Relaxed structures: amorphous Al50Y50 oxynitride with 29% N

A learned potential made each cell by melting and quenching, and DFT then relaxed it at 0 K.

A cell of the glass, with its volume free (Al21N16O39Y21), relaxed in r2SCAN+rVV10:
97
Lattice="10.8024 0 0 0 10.8024 0 0 0 10.8024" pbc="T T T"
O 10.396 9.347 0.044
O 3.727 10.669 0.029
O 6.656 0.278 0.086
O 1.012 0.813 0.093
Al 8.648 9.902 0.07
O 7.934 3.016 0.152
O 9.907 6.137 0.185
Al 5.357 9.826 0.251
Al 6.425 2.049 0.459
Y 1.144 5.004 0.465
N 3.161 6.167 0.651
O 9.28 0.409 1.18
Y 4.51 4.336 1.248
N 2.571 3.161 1.346
O 8.031 8.779 1.347
Al 0.335 10.678 1.416
O 10.418 3.373 1.47
O 6.947 5.482 1.571
Y 10.242 7.77 1.573
Al 3.283 10.117 1.677
N 4.821 9.02 1.834
N 1.64 9.283 1.8
O 6.114 2.637 2.12
Al 1.075 2.713 2.333
Y 8.221 3.566 2.301
Y 6.474 7.462 2.31
Y 2.777 7.326 2.442
O 0.798 6.299 2.596
O 0.598 1.018 2.84
Y 8.253 10.383 3.076
O 3.501 0.181 3.197
O 9.828 8.918 3.513
Y 4.607 2.028 3.647
O 9.126 5.025 3.582
O 8.459 1.777 3.785
O 4.015 4.2 3.75
O 4.634 7.212 3.787
N 0.919 3.701 3.91
Al 0.102 5.344 3.935
O 6.224 0.43 3.954
O 7.066 8.719 4.248
Y 4.944 9.477 4.193
Y 1.631 10.425 4.372
Al 2.502 3.74 4.765
Al 7.201 1.471 5.044
Y 10.285 2.35 4.996
Al 10.232 8.04 5.048
O 1.205 8.349 4.984
Al 8.716 5.237 5.303
Y 4.772 5.728 5.258
N 2.946 2.051 5.524
N 10.268 6.218 5.526
N 5.846 2.572 5.629
O 6.934 5.468 5.623
O 2.62 5.231 5.7
N 0.379 0.557 5.878
O 3.513 9.511 5.871
Al 7.527 9.17 5.967
O 7.877 0.212 6.108
N 8.631 3.504 6.065
Al 6.866 3.84 6.372
N 9.151 8.569 6.446
Al 4.349 2.205 6.719
Al 1.605 1.582 6.812
Y 2.184 7.79 6.85
O 0.696 3.12 6.953
N 6.182 9.136 7.24
O 4.081 6.463 7.339
Al 2.931 5.055 7.45
Al 4.443 9.786 7.378
Y 9.984 10.419 7.432
O 4.782 0.721 7.64
Al 8.774 3.138 7.85
N 3.955 3.609 7.862
Y 9.987 6.947 7.923
O 0.577 8.713 8.128
O 6.938 3.584 8.157
Y 6.953 0.6 8.332
O 1.879 0.755 8.348
Al 0.544 4.226 8.292
N 1.46 5.815 8.288
N 9.012 1.49 8.527
O 3.384 8.882 8.522
O 9.59 4.499 8.64
Al 7.027 8.371 8.69
O 7.941 6.902 8.76
Al 5.343 3.818 9.03
O 8.178 9.672 9.179
Y 4.185 6.959 9.594
O 0.997 3.362 9.743
Y 1.689 9.801 9.694
O 5.616 5.353 9.86
O 5.819 8.465 10.018
Y 2.854 2.038 10.108
Y 7.924 5.317 10.249
N 5.022 2.685 10.381
Y 10.037 2.13 10.452

A cell of the glass, with its volume free (Al21N16O39Y21), relaxed in r2SCAN+rVV10:
97
Lattice="10.9648 0 0 0 10.9648 0 0 0 10.9648" pbc="T T T"
Al 6.93 3.334 0.197
O 4.791 9.128 0.487
Y 3.503 2.841 0.647
O 8.992 8.204 0.56
O 10.264 10.946 0.68
O 5.464 4.033 0.99
Al 9.095 9.794 1.208
O 7.408 10.336 1.328
O 1.891 1.231 1.394
Y 9.678 3.862 1.371
Al 5.291 5.775 1.375
O 4.848 1.116 1.556
O 7.764 2.752 1.637
O 6.98 6.289 1.565
O 10.087 5.954 1.665
Y 3.457 10.374 1.669
Al 0.556 0.194 1.874
Y 1.357 6.085 1.924
N 2.459 4.106 2.081
O 1.28 9.604 2.134
N 4.105 6.38 2.634
Y 8.55 7.08 2.736
O 9.086 9.357 2.984
Al 7.286 9.914 3.069
O 10.841 0.944 3.243
Y 6.321 2.405 3.286
Y 1.347 2.654 3.383
O 10.42 3.665 3.405
Al 3.487 4.867 3.439
N 6.447 8.418 3.544
O 1.066 7.316 3.717
Al 4.633 7.792 3.696
Al 1.702 8.936 3.709
N 3.494 9.299 3.762
O 4.605 3.64 4.004
O 7.587 0.349 4.15
Y 9.926 10.653 4.646
O 7.376 3.781 4.706
O 2.239 4.905 4.787
Al 1.135 6.248 5.082
O 0.906 9.708 5.087
N 2.371 1.721 5.176
Al 3.982 2.606 5.322
Y 9.43 3.597 5.341
N 5.195 1.26 5.359
O 10.486 5.679 5.411
Al 6.479 8.112 5.377
N 4.894 7.087 5.516
Y 3.493 10.684 5.536
Al 6.696 0.361 5.728
O 10.28 1.529 6.004
N 7.824 7.021 5.986
Y 6.225 5.195 6.074
O 1.943 7.095 6.426
N 6.412 9.654 6.394
Al 1.143 1.605 6.553
O 4.26 3.644 6.713
Al 9.351 6.213 6.651
Al 3.689 7.484 6.834
O 9.565 10.141 6.89
O 7.601 1.326 6.966
Y 0.708 8.973 7.2
O 0.864 3.167 7.281
Al 9.254 0.858 7.356
N 8.846 4.606 7.428
Y 2.368 4.697 7.375
O 10.125 7.461 7.625
N 1.629 0.243 7.684
N 3.681 9.134 7.698
Y 8.16 8.612 7.751
Y 5.768 2.428 7.948
Al 5.477 9.793 7.958
O 3.748 6.437 8.276
N 6.092 4.674 8.398
O 4.745 0.452 8.512
Al 3.115 10.69 8.571
Y 10.317 3.587 8.837
O 0.665 5.383 8.766
O 9.904 1.385 8.862
Al 7.768 5.127 8.868
Al 4.623 5.244 9.313
O 8.104 6.816 9.321
N 6.686 9.452 9.272
O 0.206 9.115 9.365
N 3.196 4.088 9.661
Y 0.543 0.175 9.8
Y 10.468 7.173 9.981
O 6.306 2.132 10.062
Y 3.338 7.985 10.098
Al 1.654 4.964 10.203
O 8.319 4.161 10.324
O 2.694 10.373 10.255
O 4.992 6.423 10.649
Y 5.988 0.096 10.742
Y 6.826 7.867 10.843
O 0.375 3.813 10.872
N 1.665 6.727 10.856

A cell of the glass, with its volume free (Al21N16O39Y21), relaxed in r2SCAN+rVV10:
97
Lattice="10.8819 0 0 0 10.8819 0 0 0 10.8819" pbc="T T T"
N 8.117 10.826 0.237
O 3.47 1.663 0.287
O 8.285 2.908 0.259
Al 2.55 6.417 0.333
Al 1.637 8.771 0.66
Al 6.756 3.567 0.842
Y 10.711 5.585 0.808
Y 5.198 7.674 0.917
N 7.591 7.928 1.077
N 3.821 5.584 1.361
N 2.186 10.317 1.432
Y 9.585 1.384 1.501
O 6.827 5.41 1.467
N 1.338 7.218 1.638
Al 8.1 9.651 1.642
Y 3.065 3.207 1.695
O 0.798 3.937 1.837
Y 4.386 10.743 2.073
O 9.804 9.986 2.171
N 5.644 3.194 2.261
Al 5.242 4.961 2.313
Al 7.814 6.624 2.328
O 9.474 6.235 2.658
N 4.253 8.433 2.694
O 3.284 1.597 3.085
O 8.12 1.941 3.109
O 0.16 1.767 3.196
Y 10.704 8.244 3.17
N 7.101 9.999 3.219
Y 2.822 6.481 3.346
Y 1.586 0.183 3.509
Al 0.58 3.417 3.51
Al 6.776 2.974 3.718
O 4.869 5.432 3.948
O 7.093 6.998 3.918
O 2.175 4.023 4.145
Al 7.574 0.623 4.19
Al 7.528 8.705 4.429
O 0.69 6.61 4.555
O 0.627 9.583 4.662
O 6.088 1.631 4.76
N 7.533 4.299 4.816
Y 4.629 8.803 4.824
Al 6.295 5.655 4.938
O 9.142 8.208 4.891
Y 9.412 5.874 4.981
N 3.402 10.579 5.029
O 10.624 3.913 5.075
Y 3.844 1.855 5.285
O 3.199 7.303 5.467
N 8.445 0.679 5.828
Al 1.479 4.022 5.834
O 6.635 9.16 5.891
Al 1.558 6.963 6.03
Y 10.024 9.881 6.218
Y 8.756 2.85 6.269
O 1.813 2.387 6.381
O 5.91 6.565 6.358
N 1.892 5.411 6.984
Y 6.441 0.255 7.051
O 9.164 6.189 7.148
O 1.077 8.257 7.07
Y 2.449 10.11 7.076
O 4.434 1.143 7.294
Y 4.076 6.426 7.51
Y 7.346 7.801 7.63
O 0.453 10.863 7.649
O 4.721 4.408 8.013
O 4.003 8.685 7.985
O 9.304 8.86 8.098
N 7.728 3.836 8.231
O 10.651 4.057 8.24
Y 0.574 1.969 8.415
Al 9.129 4.985 8.49
O 9.224 1.53 8.62
Al 1.479 4.673 8.641
O 6.768 9.67 8.633
Y 10.871 7.39 8.767
Al 6.223 4.759 8.89
Y 4.295 2.435 9.087
O 6.451 1.321 9.232
O 2.23 3.178 9.166
Al 7.904 2.404 9.412
N 6.313 6.58 9.366
O 2.768 10.698 9.371
Al 3.895 9.358 9.596
Y 9.809 10.404 9.588
N 1.4 5.874 9.968
N 9.27 6.061 9.995
Al 6.654 10.632 10.084
O 5.802 3.725 10.293
O 0.406 8.899 10.279
Al 7.72 6.784 10.503
O 0.411 1.094 10.578
O 3.193 8.055 10.643
O 5.154 9.881 10.818
Al 2.089 0.558 10.868

A cell of the glass, with its volume free (Al21N16O39Y21), relaxed in r2SCAN+rVV10:
97
Lattice="10.9829 0 0 0 10.9829 0 0 0 10.9829" pbc="T T T"
O 8.653 1.216 0.028
O 7.167 6.359 0.059
Y 6.354 2.393 0.197
N 5.573 8.543 0.287
Al 7.723 10.672 0.29
N 8.229 3.796 0.4
Al 8.746 5.567 0.423
N 0.939 0.175 0.48
Y 0.594 4.891 1.133
O 6.357 0.229 1.181
Al 0.771 1.865 1.16
O 8.818 9.668 1.246
Al 3.823 1.559 1.298
N 1.847 8.245 1.34
Al 8.93 2.423 1.454
Al 5.166 9.866 1.605
Al 1.933 10.066 1.608
O 9.752 6.315 1.67
O 2.338 2.39 1.873
N 3.61 10.811 1.885
N 5.114 2.673 2.001
O 4.311 6.309 1.981
Y 6.31 7.185 2.15
N 10.554 2.755 2.17
Al 2.764 7.144 2.545
Y 10.345 8.309 2.47
O 8.055 1.832 2.914
N 1.861 5.55 2.852
Y 3.679 4.142 3.032
N 5.957 9.112 3.118
Y 7.739 10.411 3.303
O 1.11 9.971 3.353
Y 2.052 0.999 4.024
Y 6.098 2.211 3.961
O 3.154 8.134 4.018
O 6.917 6.326 4.115
N 8.951 8.809 4.185
Y 9.812 2.709 4.251
O 0.459 7.46 4.342
Al 1.014 5.756 4.422
O 5.361 4.161 4.452
O 2.996 2.826 4.585
Al 1.642 8.806 4.628
O 10.694 4.604 4.738
Al 7.777 7.629 4.919
O 6.671 0.304 5.061
Y 4.814 9.407 5.056
Al 6.609 5.006 5.271
N 0.382 1.627 5.405
O 3.419 0.086 5.499
O 7.724 3.577 5.588
O 1.897 5.523 5.985
O 8.693 6.641 6.053
O 6.696 8.483 6.082
Y 10.134 8.354 6.195
Y 1.936 3.31 6.347
N 1.357 8.973 6.432
Y 9.917 5.023 6.714
O 6.131 5.624 6.861
O 4.23 7.951 6.869
Al 10.614 1.442 7.069
Al 5.822 7.327 7.098
Y 7.434 10.635 7.133
Al 3.745 0.522 7.188
O 8.789 1.53 7.168
Al 7.629 2.858 7.278
Y 2.232 7.158 7.424
O 5.275 10.66 7.52
O 9.251 9.642 7.606
O 0.027 3.161 7.697
O 10.884 6.632 7.673
N 3.288 2.215 7.792
Al 1.242 9.866 8.023
O 8.504 4.189 8.125
N 0.255 0.4 8.428
O 2.865 10.492 8.479
N 6.373 2.694 8.585
O 6.178 7.457 8.817
Al 4.576 2.811 8.924
Y 6.736 5.069 8.994
Y 4.704 9.374 9.229
Al 10.361 7.055 9.298
N 0.635 8.496 9.365
O 3.254 7.783 9.484
Y 1.915 1.366 9.575
Y 9.765 3.099 9.623
O 4.737 4.467 9.723
O 7.373 9.963 9.7
Y 10.006 10.046 9.818
O 8.935 7.877 9.869
O 10.078 5.459 10.143
Al 7.182 8.095 10.202
O 4.159 1.783 10.462
Al 1.794 7.774 10.577
O 0.716 2.949 10.661
O 1.984 5.972 10.747
Y 4.199 6.295 10.755

A cell of the glass, with its volume free (Al21N16O39Y21), relaxed in r2SCAN+rVV10:
97
Lattice="10.8741 0 0 0 10.8741 0 0 0 10.8741" pbc="T T T"
O 5.616 7.019 0.024
Y 1.063 2.981 0.101
Al 9.11 5.679 0.212
Al 1.649 6.488 0.196
N 9.166 9.249 0.511
N 4.811 9.719 0.569
O 2.08 4.815 0.668
O 10.299 4.35 0.829
O 0.008 6.933 0.838
O 10.215 1.638 1.06
Al 4.569 7.923 1.133
N 2.88 7.194 1.452
Y 7.148 9.362 1.545
Y 8.466 3.335 1.579
O 8.545 5.708 1.931
Al 3.16 5.337 2.007
N 4.898 4.829 2.066
Y 10.117 8.75 2.398
Y 4.417 10.871 2.511
O 5.557 8.03 2.597
Al 10.542 1.422 2.819
Y 10.838 5.413 2.825
Y 6.804 6.328 3.077
N 6.566 10.76 3.119
Al 2.428 7.827 3.173
O 2.783 9.575 3.23
O 2.05 4.864 3.3
O 10.483 10.623 3.262
O 4.66 1.939 3.447
O 6.918 3.595 3.491
Al 5.084 3.694 3.471
N 8.265 8.274 3.511
O 1.229 1.725 3.638
O 0.699 7.609 3.617
N 9.649 2.785 3.798
O 3.321 6.776 4.301
Y 7.082 1.491 4.409
O 9.718 5.659 4.591
Y 1.333 10.48 4.691
Al 0.376 2.66 4.928
Y 6.926 9.391 4.864
Al 2.734 4.965 5.008
N 4.222 3.836 5.145
Al 4.17 1.968 5.23
Y 8.343 4.224 5.237
O 6.879 5.965 5.226
Y 9.745 7.643 5.352
O 1.258 4.031 5.627
O 2.813 0.939 5.752
O 8.179 0.147 5.869
Al 3.516 7.474 5.888
N 5.522 0.928 5.995
O 5.206 8.208 6.006
O 2.497 8.901 6.062
O 10.672 9.631 6.065
N 0.137 1.525 6.477
Al 6.451 7.005 6.549
N 2.97 5.964 6.811
O 7.923 8.025 6.766
Al 9.636 0.023 6.86
O 6.959 3.519 6.976
O 10.844 6.968 7.029
Y 4.123 10.202 7.022
Al 1.874 1.446 7.222
O 9.61 4.115 7.153
Y 4.717 4.326 7.405
Y 0.803 5.109 7.543
Al 10.142 2.551 7.758
Y 0.965 8.723 7.795
Y 6.674 1.553 7.875
O 3.031 2.601 7.902
N 6.122 6.224 8.13
O 2.029 10.795 8.119
O 8.965 1.346 8.239
O 9.487 9.684 8.37
Y 8.004 5.033 8.491
Al 8.303 8.324 8.53
Al 3.132 6.574 8.581
N 3.785 8.284 8.775
N 4.794 0.348 8.891
O 0.401 3.117 8.96
O 5.355 2.991 9.232
Al 5.486 7.599 9.215
O 6.705 8.955 9.161
Al 3.935 1.926 9.299
O 1.498 6.514 9.307
O 3.874 5.225 9.366
N 9.1 6.915 9.565
Al 5.858 10.355 10.034
O 0.833 9.073 10.063
Y 2.865 10.069 10.1
Y 9.332 0.22 10.279
N 7.787 4.368 10.546
Al 10.242 8.109 10.458
O 7.238 0.387 10.648
O 2.812 1.535 10.645
Y 5.495 4.751 10.715

A cell of the glass, with its volume free (Al21N16O39Y21), relaxed in r2SCAN+rVV10:
97
Lattice="10.984 0 0 0 10.984 0 0 0 10.984" pbc="T T T"
Y 1.807 3.153 0.235
Al 0.474 0.51 0.534
O 7.239 10.615 0.534
O 4.429 9.326 0.595
N 7.921 5.023 0.687
O 1.191 5.194 0.988
Al 2.71 6.17 0.972
Al 7.764 6.824 0.979
O 9.5 7.23 1.141
O 1.823 10.484 1.09
N 9.997 10.587 1.148
O 8.112 2.368 1.3
Y 3.812 0.475 1.407
O 0.258 2.054 1.366
Al 7.153 0.938 1.724
O 4.424 5.883 1.658
O 2.892 2.365 1.984
N 2.171 7.58 2.031
O 5.616 1.554 2.158
Al 8.094 3.987 2.166
O 6.923 7.807 2.205
Y 8.72 9.181 2.395
Y 0.149 6.426 2.541
Y 4.626 8.144 2.455
Y 10.014 1.491 2.95
O 7.977 0.298 3.105
O 6.506 4.224 3.08
Al 5.038 5.263 3.233
O 3.751 10.029 3.203
Y 1.578 9.345 3.296
Al 5.353 2.628 3.532
N 9.402 3.733 3.462
O 10.51 8.273 3.607
Al 2.722 2.715 3.674
N 4.008 4.021 4.04
O 5.016 6.71 4.258
O 3.997 1.548 4.41
N 1.08 2.488 4.433
O 0.637 5.468 4.501
Al 10.868 3.863 4.659
O 8.163 9.123 4.697
N 10.553 10.895 4.742
O 6.502 2.258 4.815
Al 3.96 10.774 4.801
O 2.322 8.121 4.995
Al 9.902 9.141 5.008
Y 7.237 0.206 5.174
Y 7.945 4.095 5.231
Y 2.722 6.022 5.218
Al 1.032 0.964 5.432
O 2.349 10.752 5.503
Y 6.623 7.761 5.595
N 5.382 10.031 5.63
O 8.197 6.215 5.665
Y 4.71 3.182 6.283
O 10.013 3.984 6.272
Y 10.193 6.233 6.686
Al 10.222 10.868 6.662
N 10.329 8.961 6.785
O 8.595 0.531 6.906
O 3.639 4.954 6.865
O 6.75 3.576 6.954
Y 1.781 8.799 7.004
O 1.394 6.602 7.13
N 0.565 0.971 7.225
Al 5.193 9.706 7.442
N 6.368 8.288 7.77
O 3.956 2.155 7.951
N 3.537 9.571 8.408
O 6.188 10.942 8.435
Al 7.893 0.281 8.483
Y 2.525 0.666 8.517
Y 10.466 2.486 8.513
Al 7.088 4.038 8.548
Al 9.985 8.612 8.623
Y 2.511 5.33 8.681
N 9.253 6.902 8.698
O 6.462 5.62 8.763
Al 7.362 7.12 8.752
O 8.76 3.923 9.234
O 0.646 8.872 9.237
O 0.583 4.267 9.334
O 8.72 9.753 9.273
Al 4.545 2.559 9.626
N 8.774 1.331 9.707
N 6.271 3.079 9.902
O 0.937 1.324 9.976
Y 5.941 9.395 10.079
N 3.619 4.063 10.182
Y 9.92 5.524 10.322
O 3.06 6.777 10.321
O 3.763 1.157 10.368
Al 7.959 2.78 10.511
O 6.924 7.463 10.517
Y 2.421 8.851 10.525
Y 5.501 5.164 10.697
Al 8.902 10.809 10.743
